Relaxed surfaces of As9Bi7O24 (P1)

Miller indices refer to the conventional cell with roughly a = 5.4 Å, b = 17.2 Å, c = 7.7 Å, alpha = 89.7°, beta = 117.1°, gamma = 90.4°. A slab's termination, or an adsorbate's site, needn't be the most stable one. Unless it was free, the lattice is the bulk crystal's, which may come from another functional.

A (010) slab (As9Bi7O24), relaxed in r2SCAN with the first 18 atoms held:
40
Lattice="5.4153 0 0 1.9067 6.8841 0 0 0 30.293" pbc="T T F"
As 5.682 4.633 11.637
Bi 4.502 1.562 12.5
O 6.59 5.865 12.604
O 2.445 3.218 12.949
O 5.154 3.609 13.005
O 1.009 0.968 13.382
Bi 3.093 5.28 13.448
As 1.897 2.225 14.324
O 3.514 1.451 14.492
O 1.666 4.864 15.847
As 5.492 5.703 15.948
Bi 4.827 1.891 16.801
O 4.579 4.469 16.906
O 1.436 0.199 17.246
O 6.059 6.716 17.306
O 2.906 2.451 17.682
Bi 2.651 5.04 17.747
As 2.016 1.195 18.619
O 1.634 4.664 7.233
As 5.552 5.595 7.255
Bi 4.874 1.763 8.168
O 4.579 4.398 8.172
O 1.424 0.158 8.584
O 6.068 6.63 8.652
O 2.959 2.362 9.018
Bi 2.69 4.92 9.068
As 2.024 1.128 9.944
O 5.844 2.001 10.044
O 4.091 5.437 11.522
O 5.862 2.049 18.727
As 5.526 4.627 20.355
O 3.886 5.454 20.464
Bi 4.571 1.504 21.239
O 6.697 5.774 21.249
O 2.469 3.383 21.509
O 5.193 3.562 21.664
As 2.852 5.095 21.936
O 1.065 1.1 22.058
As 1.959 2.302 22.999
O 3.5 1.476 23.059

A (010) slab (As9Bi7O24), relaxed in r2SCAN with the first 18 atoms held:
40
Lattice="5.4153 0 0 1.9067 6.8841 0 0 0 30.2196" pbc="T T F"
As 5.407 5.733 11.505
Bi 4.76 1.919 12.439
O 4.487 4.524 12.483
O 1.336 0.277 12.849
O 5.959 6.772 12.874
O 2.817 2.5 13.291
Bi 2.571 5.078 13.32
As 1.931 1.236 14.226
O 5.733 2.033 14.418
O 3.992 5.497 15.754
As 5.587 4.689 15.854
Bi 4.407 1.618 16.716
O 6.495 5.921 16.821
O 2.35 3.274 17.166
O 5.06 3.665 17.221
O 0.914 1.024 17.599
Bi 2.999 5.336 17.665
As 1.803 2.281 18.54
As 5.531 4.757 7.176
O 3.96 5.606 7.34
Bi 4.618 1.645 7.978
O 6.714 5.902 8.037
O 2.539 3.527 8.394
O 5.266 3.65 8.496
O 1.13 1.213 8.715
As 2.881 5.285 8.786
As 1.976 2.398 9.748
O 3.576 1.571 9.792
O 1.538 4.858 11.433
O 3.4 1.479 18.656
O 1.626 4.896 20.152
As 5.45 5.773 20.245
Bi 4.781 1.978 21.116
O 4.511 4.539 21.17
O 1.398 0.27 21.536
O 6.042 6.747 21.602
O 2.891 2.502 22.01
Bi 2.6 5.133 22.022
As 1.917 1.306 22.93
O 5.837 2.241 22.952
